Relaxed structures from a DFT study of gaseous Bi(SH)2; name: bis(sulfanyl)bismuth

They can include metastable forms and fragments. An ion may have rearranged or come apart. Learned potentials proposed many of the starting structures.

The neutral form of Bi(SH)2 (1 Bi, 2 H and 2 S atoms, doublet), relaxed in ωB97X-D3(BJ):
5
pbc="F F F"
Bi 0.728 0.734 1.293
S 1.113 0.903 -1.153
H 0.965 -0.413 -1.358
S -1.114 -0.922 1.128
H -1.692 -0.302 0.09

The cation of Bi(SH)2 (1 Bi, 2 H and 2 S atoms, charge +1, singlet), relaxed in ωB97X-D3(BJ):
5
pbc="F F F"
Bi 0.076 0.275 0.913
S -0.063 -1.853 -0.168
H -0.008 -2.531 0.991
S -0.051 1.452 -1.163
H 0.047 2.656 -0.573

The anion of Bi(SH)2 (1 Bi, 2 H and 2 S atoms, charge -1, singlet), relaxed in ωB97X-D3(BJ):
5
pbc="F F F"
Bi 0.65 0.56 1.102
S 0.939 1.043 -1.384
H 1.815 0.078 -1.693
S -1.16 -1.233 1.016
H -2.244 -0.449 0.958
